Relaxed structures from a DFT study of AlHMe2 adsorbed on bare C54-TiSi2(001)

They can include metastable forms and reference structures, such as a clean host or a free molecule. Learned potentials proposed many of the starting structures, and made any amorphous part.

A slab (AlC2H7Si64Ti32), relaxed in r2SCAN+rVV10 with the first 48 atoms held:
106
Lattice="12.5473 0 0 -1.763 12.492 0 0 0 27" pbc="T T F"
Si 4.962 0.254 5
Ti 2.242 0.781 5
Si 12.07 1.307 5
Si 9.447 1.816 5
Ti 6.727 2.342 5
Si 4.008 2.869 5
Si 1.384 3.377 5
Ti 11.212 3.904 5
Si 8.493 4.43 5
Si 5.869 4.939 5
Ti 3.15 5.465 5
Si 0.43 5.992 5
Si 10.354 6.5 5
Ti 7.635 7.027 5
Si 4.915 7.553 5
Si 2.292 8.062 5
Ti -0.428 8.588 5
Si 9.4 9.115 5
Si 6.776 9.623 5
Ti 4.057 10.15 5
Si 1.337 10.676 5
Si -1.286 11.184 5
Ti 8.542 11.711 5
Si 5.822 12.238 5
Ti 0 0 7.127
Si 9.828 0.527 7.127
Si 7.204 1.035 7.127
Ti 4.485 1.562 7.127
Si 1.765 2.088 7.127
Si 11.689 2.596 7.127
Ti 8.97 3.123 7.127
Si 6.25 3.65 7.127
Si 3.627 4.158 7.127
Ti 0.907 4.684 7.127
Si 10.735 5.211 7.127
Si 8.112 5.719 7.127
Ti 5.392 6.246 7.127
Si 2.673 6.773 7.127
Si 0.049 7.281 7.127
Ti 9.877 7.808 7.127
Si 7.157 8.334 7.127
Si 4.534 8.842 7.127
Ti 1.815 9.369 7.127
Si -0.905 9.896 7.127
Si 9.019 10.404 7.127
Ti 6.299 10.931 7.127
Si 3.58 11.457 7.127
Si 0.956 11.965 7.127
Si 0.918 1.054 9.246
Si 8.059 2.075 9.248
Ti 11.656 6.246 9.238
Si 0.921 8.298 9.249
Ti 8.095 9.369 9.24
Ti 10.76 1.563 9.344
Si 5.425 2.55 9.338
Ti 2.703 3.123 9.271
Si -0.036 3.708 9.279
Si 9.867 4.208 9.251
Ti 7.184 4.689 9.335
Si 4.487 5.163 9.273
Si 1.85 5.667 9.272
Si 8.926 6.821 9.282
Si 6.295 7.313 9.256
Si 10.818 8.793 9.282
Si 5.35 9.945 9.276
Si 2.719 10.463 9.293
Ti 0.019 10.926 9.339
Si 9.886 11.411 9.25
Si 7.245 11.906 9.279
Ti 4.516 12.487 9.259
Si 3.552 0.565 9.369
Ti 3.601 7.812 9.354
Si 11.3 0.004 11.389
Ti 8.712 0.787 11.361
Ti 0.254 2.341 11.366
Si 10.207 3.122 11.387
Si 7.713 3.183 11.369
Si 2.067 4.375 11.408
Si -0.48 5.04 11.448
Ti 9.341 5.532 11.384
Si 6.668 6.213 11.383
Si 4.146 6.303 11.388
Ti 1.426 6.974 11.377
Ti 5.766 8.635 11.382
Si 3.016 9.298 11.396
Si 0.469 9.354 11.369
Ti 10.395 10.084 11.377
Si 5.138 11.251 11.413
Si -0.513 12.444 11.354
Si 6.096 1.164 11.494
Ti 4.934 3.825 11.493
Si 11.246 7.411 11.463
Si 8.479 8.19 11.461
Si 7.672 10.568 11.453
Si 2.87 1.99 11.553
Ti 2.302 11.814 11.575
H 5.106 3.326 13.21
Al 4.55 1.565 13.431
H 1.405 11.148 13.386
C 1.965 12.018 13.797
H 2.751 11.593 14.426
H 1.223 12.484 14.452
C 4.918 1.855 15.342
H 5.895 2.331 15.452
H 4.184 2.563 15.741
H 4.894 0.961 15.967

A slab (AlC2H7Si64Ti32), relaxed in r2SCAN+rVV10 with the first 48 atoms held:
106
Lattice="12.5473 0 0 -1.763 12.492 0 0 0 27" pbc="T T F"
Si 4.962 0.254 5
Ti 2.242 0.781 5
Si 12.07 1.307 5
Si 9.447 1.816 5
Ti 6.727 2.342 5
Si 4.008 2.869 5
Si 1.384 3.377 5
Ti 11.212 3.904 5
Si 8.493 4.43 5
Si 5.869 4.939 5
Ti 3.15 5.465 5
Si 0.43 5.992 5
Si 10.354 6.5 5
Ti 7.635 7.027 5
Si 4.915 7.553 5
Si 2.292 8.062 5
Ti -0.428 8.588 5
Si 9.4 9.115 5
Si 6.776 9.623 5
Ti 4.057 10.15 5
Si 1.337 10.676 5
Si -1.286 11.184 5
Ti 8.542 11.711 5
Si 5.822 12.238 5
Ti 0 0 7.127
Si 9.828 0.527 7.127
Si 7.204 1.035 7.127
Ti 4.485 1.562 7.127
Si 1.765 2.088 7.127
Si 11.689 2.596 7.127
Ti 8.97 3.123 7.127
Si 6.25 3.65 7.127
Si 3.627 4.158 7.127
Ti 0.907 4.684 7.127
Si 10.735 5.211 7.127
Si 8.112 5.719 7.127
Ti 5.392 6.246 7.127
Si 2.673 6.773 7.127
Si 0.049 7.281 7.127
Ti 9.877 7.808 7.127
Si 7.157 8.334 7.127
Si 4.534 8.842 7.127
Ti 1.815 9.369 7.127
Si -0.905 9.896 7.127
Si 9.019 10.404 7.127
Ti 6.299 10.931 7.127
Si 3.58 11.457 7.127
Si 0.956 11.965 7.127
Si 0.911 1.048 9.248
Si 8.052 2.069 9.246
Ti 11.658 6.246 9.24
Si 6.285 7.318 9.249
Ti 8.098 9.37 9.237
Ti 6.267 0 9.271
Si 3.545 0.573 9.338
Ti 10.757 1.56 9.344
Ti 2.691 3.128 9.259
Si -0.038 3.71 9.279
Si 9.867 4.204 9.25
Ti 7.188 4.689 9.34
Si 4.488 5.152 9.293
Si 1.856 5.67 9.276
Si 8.936 6.822 9.282
Si 0.911 8.302 9.256
Si 10.828 8.794 9.282
Si 5.357 9.948 9.272
Si 2.719 10.452 9.273
Ti 0.022 10.926 9.335
Si 9.887 11.407 9.251
Si 7.242 11.907 9.279
Si 5.418 2.559 9.37
Ti 3.606 7.803 9.354
Si 11.31 0.001 11.387
Ti 8.715 0.782 11.366
Ti 0.257 2.336 11.361
Si 10.218 3.119 11.389
Si 7.72 3.172 11.354
Si 2.069 4.364 11.413
Ti 9.359 5.531 11.377
Si 4.19 6.317 11.397
Si 6.737 6.261 11.369
Ti 1.44 6.98 11.382
Ti 5.781 8.641 11.377
Si 3.06 9.312 11.388
Si 0.539 9.402 11.383
Ti 10.413 10.083 11.384
Si 7.687 10.575 11.447
Si 5.14 11.241 11.408
Si -0.506 12.431 11.369
Si 2.874 1.959 11.494
Si -0.466 5.047 11.453
Si 11.275 7.425 11.461
Si 8.508 8.204 11.462
Ti 2.273 11.791 11.493
Si 6.099 1.134 11.553
Ti 4.905 3.802 11.575
H 2.104 12.29 13.211
Al 4.418 1.559 13.431
H 5.812 4.462 13.384
C 5.243 3.599 13.795
H 4.458 4.033 14.42
H 5.978 3.13 14.456
C 4.056 1.277 15.344
H 3.107 0.748 15.461
H 4.828 0.621 15.759
H 4.027 2.182 15.953

A slab (AlC2H7Si64Ti32), relaxed in r2SCAN+rVV10 with the first 48 atoms held:
106
Lattice="12.5473 0 0 -1.763 12.492 0 0 0 27" pbc="T T F"
Si 4.962 0.254 5
Ti 2.242 0.781 5
Si 12.07 1.307 5
Si 9.447 1.816 5
Ti 6.727 2.342 5
Si 4.008 2.869 5
Si 1.384 3.377 5
Ti 11.212 3.904 5
Si 8.493 4.43 5
Si 5.869 4.939 5
Ti 3.15 5.465 5
Si 0.43 5.992 5
Si 10.354 6.5 5
Ti 7.635 7.027 5
Si 4.915 7.553 5
Si 2.292 8.062 5
Ti -0.428 8.588 5
Si 9.4 9.115 5
Si 6.776 9.623 5
Ti 4.057 10.15 5
Si 1.337 10.676 5
Si -1.286 11.184 5
Ti 8.542 11.711 5
Si 5.822 12.238 5
Ti 0 0 7.127
Si 9.828 0.527 7.127
Si 7.204 1.035 7.127
Ti 4.485 1.562 7.127
Si 1.765 2.088 7.127
Si 11.689 2.596 7.127
Ti 8.97 3.123 7.127
Si 6.25 3.65 7.127
Si 3.627 4.158 7.127
Ti 0.907 4.684 7.127
Si 10.735 5.211 7.127
Si 8.112 5.719 7.127
Ti 5.392 6.246 7.127
Si 2.673 6.773 7.127
Si 0.049 7.281 7.127
Ti 9.877 7.808 7.127
Si 7.157 8.334 7.127
Si 4.534 8.842 7.127
Ti 1.815 9.369 7.127
Si -0.905 9.896 7.127
Si 9.019 10.404 7.127
Ti 6.299 10.931 7.127
Si 3.58 11.457 7.127
Si 0.956 11.965 7.127
Ti 6.275 0 9.247
Ti 11.661 6.248 9.241
Ti 8.09 9.37 9.244
Si 3.543 0.571 9.299
Si 0.9 1.084 9.276
Si 8.064 2.055 9.262
Si 5.433 2.542 9.299
Ti 2.7 3.122 9.264
Si -0.031 3.694 9.307
Si 9.88 4.192 9.259
Ti 7.181 4.688 9.349
Si 4.488 5.18 9.264
Si 1.84 5.682 9.267
Si 8.932 6.825 9.293
Si 6.3 7.322 9.258
Ti 3.605 7.813 9.349
Si 0.904 8.305 9.261
Si 10.822 8.796 9.292
Si 5.355 9.949 9.288
Si 2.726 10.439 9.26
Ti 0.027 10.928 9.33
Si 9.882 11.423 9.26
Si 7.245 11.913 9.289
Ti 10.752 1.562 9.353
Si 11.319 0.04 11.381
Ti 8.611 0.739 11.387
Si 10.226 3.092 11.383
Si 7.709 3.158 11.396
Ti 5.037 3.872 11.385
Si 2.249 4.399 11.385
Ti 9.348 5.518 11.393
Si 6.668 6.223 11.387
Si 4.156 6.3 11.403
Ti 1.442 6.981 11.389
Ti 5.759 8.64 11.392
Si 3.054 9.32 11.384
Si 0.534 9.417 11.388
Ti 10.407 10.102 11.396
Ti 2.185 11.749 11.401
Si -0.455 12.442 11.375
Si 5.839 1.17 11.474
Si 3.104 2.012 11.531
Ti 0.39 2.4 11.486
Si -0.461 5.061 11.456
Si 11.253 7.437 11.458
Si 8.503 8.194 11.468
Si 7.662 10.564 11.455
Si 4.956 11.301 11.454
H 0.41 2.427 13.366
Al 2.037 2.652 13.884
H 2.36 0.116 14.352
H 1.587 5.161 14.422
C 2.239 4.379 14.821
H 3.265 4.759 14.782
C 2.649 1.045 14.855
H 3.738 1.04 14.962
H 2.229 1.011 15.867
H 1.99 4.252 15.88

A slab (AlC2H7Si64Ti32), relaxed in r2SCAN+rVV10 with the first 48 atoms held:
106
Lattice="12.5473 0 0 -1.763 12.492 0 0 0 27" pbc="T T F"
Si 4.962 0.254 5
Ti 2.242 0.781 5
Si 12.07 1.307 5
Si 9.447 1.816 5
Ti 6.727 2.342 5
Si 4.008 2.869 5
Si 1.384 3.377 5
Ti 11.212 3.904 5
Si 8.493 4.43 5
Si 5.869 4.939 5
Ti 3.15 5.465 5
Si 0.43 5.992 5
Si 10.354 6.5 5
Ti 7.635 7.027 5
Si 4.915 7.553 5
Si 2.292 8.062 5
Ti -0.428 8.588 5
Si 9.4 9.115 5
Si 6.776 9.623 5
Ti 4.057 10.15 5
Si 1.337 10.676 5
Si -1.286 11.184 5
Ti 8.542 11.711 5
Si 5.822 12.238 5
Ti 0 0 7.127
Si 9.828 0.527 7.127
Si 7.204 1.035 7.127
Ti 4.485 1.562 7.127
Si 1.765 2.088 7.127
Si 11.689 2.596 7.127
Ti 8.97 3.123 7.127
Si 6.25 3.65 7.127
Si 3.627 4.158 7.127
Ti 0.907 4.684 7.127
Si 10.735 5.211 7.127
Si 8.112 5.719 7.127
Ti 5.392 6.246 7.127
Si 2.673 6.773 7.127
Si 0.049 7.281 7.127
Ti 9.877 7.808 7.127
Si 7.157 8.334 7.127
Si 4.534 8.842 7.127
Ti 1.815 9.369 7.127
Si -0.905 9.896 7.127
Si 9.019 10.404 7.127
Ti 6.299 10.931 7.127
Si 3.58 11.457 7.127
Si 0.956 11.965 7.127
Si 8.073 2.037 9.242
Ti 2.709 3.132 9.244
Ti -0.875 6.257 9.242
Ti 8.099 9.353 9.25
Si 2.717 10.451 9.25
Ti 4.501 12.484 9.235
Si 3.52 0.59 9.28
Si 0.889 1.112 9.281
Ti 10.745 1.554 9.321
Si 5.412 2.545 9.287
Si -0.04 3.688 9.321
Si 9.899 4.201 9.278
Ti 7.186 4.668 9.344
Si 4.506 5.172 9.257
Si 1.878 5.669 9.279
Si 6.325 7.294 9.261
Ti 3.616 7.817 9.349
Si 0.914 8.318 9.254
Si 10.827 8.798 9.283
Si 5.361 9.947 9.291
Si 9.873 11.431 9.261
Si 7.241 11.902 9.28
Si 8.964 6.783 9.354
Ti 0.015 10.954 9.357
Si 10.039 2.93 11.321
Si 1.223 0.002 11.403
Si 11.231 0.045 11.379
Ti 8.53 0.68 11.375
Si 7.539 3.048 11.368
Ti 4.991 3.851 11.385
Si -0.229 5.197 11.413
Si 6.729 6.198 11.378
Si 4.202 6.292 11.389
Ti 1.576 7.051 11.355
Si 11.258 7.542 11.411
Ti 5.782 8.629 11.382
Si 0.587 9.433 11.391
Si 3.105 9.382 11.386
Ti 10.417 10.118 11.389
Si 7.67 10.567 11.445
Ti 2.153 11.776 11.378
Si 5.81 1.143 11.469
Si 3.077 1.924 11.454
Ti 0.273 2.427 11.52
Si 2.241 4.317 11.473
Si 8.518 8.219 11.514
Si 4.875 11.28 11.453
Ti 9.531 5.448 11.56
H 12.047 2.723 13.277
H 8.525 5.082 13.411
Al 11.432 4.335 13.518
C 9.495 4.938 13.931
H 9.251 4.082 14.575
H 9.627 5.808 14.581
H 0.932 4.697 15.009
C -0.138 4.893 15.128
H -0.266 5.96 15.331
H -0.471 4.348 16.017

A slab (AlC2H7Si64Ti32), relaxed in r2SCAN+rVV10 with the first 48 atoms held:
106
Lattice="12.5473 0 0 -1.763 12.492 0 0 0 27" pbc="T T F"
Si 4.962 0.254 5
Ti 2.242 0.781 5
Si 12.07 1.307 5
Si 9.447 1.816 5
Ti 6.727 2.342 5
Si 4.008 2.869 5
Si 1.384 3.377 5
Ti 11.212 3.904 5
Si 8.493 4.43 5
Si 5.869 4.939 5
Ti 3.15 5.465 5
Si 0.43 5.992 5
Si 10.354 6.5 5
Ti 7.635 7.027 5
Si 4.915 7.553 5
Si 2.292 8.062 5
Ti -0.428 8.588 5
Si 9.4 9.115 5
Si 6.776 9.623 5
Ti 4.057 10.15 5
Si 1.337 10.676 5
Si -1.286 11.184 5
Ti 8.542 11.711 5
Si 5.822 12.238 5
Ti 0 0 7.127
Si 9.828 0.527 7.127
Si 7.204 1.035 7.127
Ti 4.485 1.562 7.127
Si 1.765 2.088 7.127
Si 11.689 2.596 7.127
Ti 8.97 3.123 7.127
Si 6.25 3.65 7.127
Si 3.627 4.158 7.127
Ti 0.907 4.684 7.127
Si 10.735 5.211 7.127
Si 8.112 5.719 7.127
Ti 5.392 6.246 7.127
Si 2.673 6.773 7.127
Si 0.049 7.281 7.127
Ti 9.877 7.808 7.127
Si 7.157 8.334 7.127
Si 4.534 8.842 7.127
Ti 1.815 9.369 7.127
Si -0.905 9.896 7.127
Si 9.019 10.404 7.127
Ti 6.299 10.931 7.127
Si 3.58 11.457 7.127
Si 0.956 11.965 7.127
Si 9.867 4.207 9.25
Ti 11.65 6.258 9.24
Ti 8.097 9.363 9.24
Si 3.558 0.551 9.317
Si 0.913 1.012 9.27
Ti 10.764 1.551 9.334
Si 8.072 2.076 9.254
Ti 2.678 3.117 9.335
Si -0.036 3.72 9.275
Ti 7.175 4.685 9.336
Si 4.48 5.174 9.29
Si 1.83 5.723 9.25
Si 8.927 6.822 9.286
Si 6.299 7.313 9.257
Ti 3.604 7.818 9.347
Si 0.886 8.324 9.26
Si 10.827 8.8 9.288
Si 5.357 9.94 9.274
Si 2.726 10.455 9.279
Ti 0.025 10.917 9.28
Si 9.886 11.404 9.258
Si 7.252 11.901 9.274
Ti 4.522 12.482 9.262
Si 5.408 2.534 9.358
Si 2.114 4.549 11.336
Si 11.349 0.028 11.393
Ti 8.739 0.774 11.362
Ti 0.309 2.383 11.362
Si 10.231 3.103 11.37
Si 7.726 3.183 11.385
Ti 9.347 5.521 11.386
Si 6.686 6.213 11.39
Si 4.168 6.328 11.41
Ti 1.413 7.039 11.393
Ti 5.774 8.633 11.386
Si 3.049 9.31 11.396
Si 0.527 9.498 11.378
Ti 10.405 10.083 11.405
Si 7.701 10.571 11.446
Si 5.135 11.237 11.408
Si -0.47 12.305 11.373
Si 6.163 1.147 11.508
Si 2.83 1.809 11.531
Ti 4.97 3.852 11.469
Si -0.483 5.066 11.463
Si 11.251 7.426 11.46
Si 8.495 8.187 11.462
Ti 2.236 11.782 11.466
H 1.715 2.304 12.671
Al 4.545 1.546 13.285
H 5.059 4.287 13.61
H 2.157 11.433 13.739
C 4.938 3.318 14.138
C 2.303 12.385 14.288
H 5.858 3.225 14.722
H 3.135 0.034 14.843
H 4.11 3.519 14.826
H 3.105 12.154 14.995

The free adsorbate (AlC2H7), relaxed in r2SCAN+rVV10:
10
AlC2H7
Al -0.064 -0.413 -0.599
H -0.218 -1.348 -1.877
C 0.68 1.38 -0.771
H 1.532 1.518 -0.097
H -0.057 2.133 -0.471
H 1.011 1.63 -1.78
C -0.631 -1.101 1.133
H -0.551 -0.374 1.943
H -1.667 -1.452 1.102
H -0.034 -1.974 1.417

A slab (AlC2H7Si64Ti32), relaxed in rev-vdW-DF2 with the first 48 atoms held:
106
Lattice="12.6175 0 0 -1.7729 12.5619 0 0 0 27.1512" pbc="T T F"
Si 4.99 0.255 5.028
Ti 2.255 0.785 5.028
Si 12.138 1.314 5.028
Si 9.5 1.826 5.028
Ti 6.765 2.355 5.028
Si 4.03 2.885 5.028
Si 1.392 3.396 5.028
Ti 11.275 3.926 5.028
Si 8.541 4.455 5.028
Si 5.902 4.967 5.028
Ti 3.168 5.496 5.028
Si 0.432 6.026 5.028
Si 10.412 6.536 5.028
Ti 7.678 7.066 5.028
Si 4.942 7.595 5.028
Si 2.305 8.107 5.028
Ti -0.43 8.636 5.028
Si 9.453 9.166 5.028
Si 6.814 9.677 5.028
Ti 4.08 10.207 5.028
Si 1.344 10.736 5.028
Si -1.293 11.247 5.028
Ti 8.59 11.777 5.028
Si 5.855 12.306 5.028
Ti 0 0 7.167
Si 9.883 0.53 7.167
Si 7.244 1.041 7.167
Ti 4.51 1.571 7.167
Si 1.775 2.1 7.167
Si 11.755 2.611 7.167
Ti 9.02 3.141 7.167
Si 6.285 3.67 7.167
Si 3.647 4.181 7.167
Ti 0.912 4.71 7.167
Si 10.795 5.24 7.167
Si 8.157 5.751 7.167
Ti 5.422 6.281 7.167
Si 2.688 6.811 7.167
Si 0.049 7.322 7.167
Ti 9.932 7.852 7.167
Si 7.197 8.381 7.167
Si 4.559 8.892 7.167
Ti 1.825 9.421 7.167
Si -0.91 9.951 7.167
Si 9.069 10.462 7.167
Ti 6.334 10.992 7.167
Si 3.6 11.521 7.167
Si 0.961 12.032 7.167
Si 0.909 1.049 9.3
Si 8.104 2.084 9.297
Ti 2.703 3.149 9.307
Si -0.033 3.725 9.325
Si 9.921 4.218 9.303
Si 4.518 5.185 9.347
Si 1.86 5.706 9.326
Ti 11.725 6.282 9.295
Si 8.993 6.858 9.331
Si 6.316 7.35 9.302
Si 0.92 8.357 9.309
Si 10.882 8.847 9.332
Ti 8.142 9.421 9.292
Si 5.393 10.001 9.323
Si 2.731 10.506 9.324
Si 9.944 11.479 9.304
Si 7.278 11.978 9.324
Ti 4.531 12.559 9.321
Si 3.577 0.577 9.391
Ti 10.818 1.569 9.392
Si 5.437 2.572 9.423
Ti 7.229 4.714 9.384
Ti 3.626 7.847 9.396
Ti 0.021 10.989 9.379
Ti 8.747 0.782 11.417
Ti 0.277 2.353 11.412
Si 7.746 3.195 11.422
Ti 9.414 5.549 11.43
Si 6.772 6.272 11.435
Ti 1.438 7.029 11.435
Ti 5.817 8.679 11.43
Si 0.543 9.482 11.45
Ti 10.467 10.151 11.439
Si -0.488 12.493 11.439
Si 11.379 0.026 11.451
Si 2.909 1.98 11.548
Si 10.273 3.111 11.454
Si 2.105 4.407 11.484
Si -0.459 5.057 11.512
Si 4.196 6.369 11.463
Si 11.315 7.474 11.524
Si 8.58 8.237 11.524
Si 3.088 9.348 11.452
Si 7.717 10.65 11.506
Si 5.145 11.289 11.481
Ti 2.286 11.847 11.544
Si 6.117 1.132 11.613
Ti 4.932 3.829 11.63
H 2.1 12.363 13.268
H 5.824 4.515 13.429
Al 4.442 1.57 13.493
C 5.276 3.631 13.853
H 6.038 3.174 14.505
H 4.486 4.053 14.493
C 4.076 1.295 15.417
H 3.119 0.762 15.528
H 4.855 0.638 15.84
H 4.042 2.212 16.021

A slab (AlC2H7Si64Ti32), relaxed in vdW-DF2 with the first 48 atoms held:
106
Lattice="12.8861 0 0 -1.8106 12.8293 0 0 0 27.729" pbc="T T F"
Si 5.096 0.261 5.135
Ti 2.303 0.802 5.135
Si 12.396 1.342 5.135
Si 9.702 1.865 5.135
Ti 6.909 2.405 5.135
Si 4.116 2.946 5.135
Si 1.421 3.468 5.135
Ti 11.515 4.009 5.135
Si 8.722 4.55 5.135
Si 6.028 5.072 5.135
Ti 3.235 5.613 5.135
Si 0.442 6.154 5.135
Si 10.634 6.676 5.135
Ti 7.841 7.217 5.135
Si 5.048 7.757 5.135
Si 2.354 8.28 5.135
Ti -0.44 8.82 5.135
Si 9.654 9.361 5.135
Si 6.959 9.883 5.135
Ti 4.166 10.424 5.135
Si 1.373 10.964 5.135
Si -1.321 11.486 5.135
Ti 8.773 12.027 5.135
Si 5.979 12.568 5.135
Ti 0 0 7.319
Si 10.093 0.541 7.319
Si 7.399 1.063 7.319
Ti 4.606 1.604 7.319
Si 1.813 2.144 7.319
Si 12.005 2.666 7.319
Ti 9.212 3.207 7.319
Si 6.419 3.749 7.319
Si 3.725 4.27 7.319
Ti 0.931 4.811 7.319
Si 11.025 5.352 7.319
Si 8.331 5.873 7.319
Ti 5.538 6.415 7.319
Si 2.745 6.956 7.319
Si 0.05 7.478 7.319
Ti 10.144 8.019 7.319
Si 7.35 8.559 7.319
Si 4.656 9.081 7.319
Ti 1.864 9.622 7.319
Si -0.929 10.163 7.319
Si 9.262 10.685 7.319
Ti 6.469 11.226 7.319
Si 3.677 11.766 7.319
Si 0.982 12.288 7.319
Ti 6.425 0.007 9.51
Si 3.67 0.562 9.509
Si 0.958 1.037 9.508
Si 8.266 2.177 9.452
Ti 2.776 3.201 9.545
Si -0.021 3.8 9.506
Si 10.209 4.222 9.497
Ti 7.39 4.816 9.513
Si 1.916 5.795 9.49
Si 9.327 6.919 9.486
Si 6.349 7.528 9.467
Si 0.997 8.527 9.459
Si 10.943 9.122 9.489
Si 5.497 10.211 9.48
Si 2.714 10.691 9.538
Ti -0.006 11.225 9.527
Si 10.063 11.807 9.48
Si 7.419 12.23 9.491
Ti 11.04 1.604 9.555
Si 5.482 2.637 9.642
Si 4.663 5.344 9.613
Ti -0.894 6.428 9.598
Ti 3.671 8.044 9.557
Ti 8.278 9.61 9.605
Si 7.781 7.102 11.368
Si -0.384 9 11.409
Ti 8.772 0.822 11.535
Ti 0.377 2.383 11.601
Si 7.868 3.33 11.588
Ti 9.775 5.548 11.614
Ti 1.487 7.196 11.599
Ti 5.874 8.86 11.639
Ti 10.462 10.479 11.603
Si 4.937 11.301 11.617
Si 11.757 0.163 11.697
Si 6.133 1.362 11.725
Si 10.347 3.019 11.713
Si 4.391 6.637 11.695
Si 2.785 9.544 11.719
Ti 2.329 12.116 11.672
Si -0.451 12.691 11.654
Si 2.43 4.796 11.763
Si -0.106 4.967 11.752
Si 7.443 11.122 11.775
Ti 5.103 4.026 11.901
Si 2.857 2.531 12.227
Si 11.804 6.948 12.533
Si 8.415 9.129 12.561
H 2.118 12.653 13.477
Al 4.554 1.376 13.715
H 6.432 5.28 13.872
C 5.798 4.39 13.961
H 6.38 3.628 14.486
H 4.941 4.659 14.591
C 4.897 1.547 15.652
H 5.952 1.375 15.885
H 4.629 2.531 16.038
H 4.311 0.794 16.186

A slab (AlC2H7Si64Ti32), relaxed in optB88-vdW with the first 48 atoms held:
106
Lattice="12.6778 0 0 -1.7814 12.6219 0 0 0 27.2808" pbc="T T F"
Si 5.014 0.257 5.052
Ti 2.265 0.789 5.052
Si 12.195 1.321 5.052
Si 9.545 1.835 5.052
Ti 6.797 2.366 5.052
Si 4.05 2.899 5.052
Si 1.398 3.412 5.052
Ti 11.329 3.945 5.052
Si 8.581 4.476 5.052
Si 5.93 4.99 5.052
Ti 3.183 5.522 5.052
Si 0.434 6.054 5.052
Si 10.462 6.568 5.052
Ti 7.714 7.1 5.052
Si 4.966 7.632 5.052
Si 2.316 8.146 5.052
Ti -0.433 8.677 5.052
Si 9.498 9.21 5.052
Si 6.847 9.723 5.052
Ti 4.099 10.256 5.052
Si 1.351 10.787 5.052
Si -1.299 11.3 5.052
Ti 8.631 11.833 5.052
Si 5.883 12.365 5.052
Ti 0 0 7.201
Si 9.93 0.532 7.201
Si 7.279 1.046 7.201
Ti 4.532 1.578 7.201
Si 1.783 2.11 7.201
Si 11.811 2.623 7.201
Ti 9.063 3.156 7.201
Si 6.315 3.688 7.201
Si 3.665 4.201 7.201
Ti 0.916 4.733 7.201
Si 10.847 5.265 7.201
Si 8.196 5.779 7.201
Ti 5.448 6.311 7.201
Si 2.701 6.843 7.201
Si 0.049 7.357 7.201
Ti 9.98 7.889 7.201
Si 7.231 8.421 7.201
Si 4.581 8.934 7.201
Ti 1.834 9.466 7.201
Si -0.914 9.999 7.201
Si 9.113 10.512 7.201
Ti 6.364 11.045 7.201
Si 3.617 11.576 7.201
Si 0.966 12.089 7.201
Ti 6.308 0.016 9.337
Si 0.895 1.077 9.335
Si 8.112 2.137 9.324
Ti 2.728 3.165 9.341
Si -0.018 3.75 9.348
Si 9.988 4.199 9.329
Ti -0.879 6.304 9.335
Si 9.15 6.799 9.323
Si 6.242 7.433 9.323
Si 0.926 8.408 9.333
Si 7.303 12.057 9.33
Si 3.578 0.585 9.427
Ti 10.867 1.57 9.415
Ti 7.251 4.746 9.398
Si 4.553 5.215 9.42
Si 1.9 5.717 9.352
Ti 3.634 7.896 9.448
Si 10.905 8.866 9.427
Si 5.4 10.085 9.37
Si 2.725 10.561 9.364
Ti 0.004 11.055 9.421
Si 9.974 11.545 9.359
Si 5.445 2.603 9.456
Ti 8.175 9.445 9.458
Si 7.569 6.881 11.233
Ti 8.698 0.834 11.412
Ti 0.262 2.414 11.438
Si 7.748 3.283 11.444
Ti 1.538 7.09 11.423
Si 11.432 0.062 11.515
Si 10.254 3.031 11.469
Si 2.196 4.49 11.53
Si -0.272 5.125 11.549
Ti 9.671 5.511 11.468
Si 4.504 6.448 11.51
Ti 5.827 8.789 11.504
Si 3.005 9.411 11.5
Si 0.472 9.456 11.491
Ti 10.545 10.233 11.483
Si 7.545 10.968 11.536
Si 5.023 11.374 11.528
Si -0.488 12.616 11.481
Si 6.085 1.206 11.598
Si 2.854 2.041 11.624
Ti 2.28 11.917 11.576
Ti 4.86 3.788 11.695
Si 11.498 7.434 11.695
Si 8.444 8.906 12.213
H 2.112 12.477 13.291
Al 4.451 1.596 13.54
H 5.788 4.572 13.453
C 5.284 3.677 13.897
H 6.069 3.229 14.521
H 4.506 4.078 14.56
C 4.202 1.288 15.474
H 3.277 0.719 15.634
H 5.026 0.659 15.843
H 4.168 2.194 16.089

The free adsorbate (AlC2H7), relaxed in optB88-vdW:
10
AlC2H7
Al -0.5 -0.367 -0.341
H -1.631 -1.185 -1.107
C -0.992 0.65 1.257
H -1.881 1.27 1.082
H -0.191 1.301 1.626
H -1.26 -0.034 2.076
C 1.333 -0.408 -1.026
H 2.076 -0.066 -0.296
H 1.623 -1.41 -1.367
H 1.421 0.249 -1.905
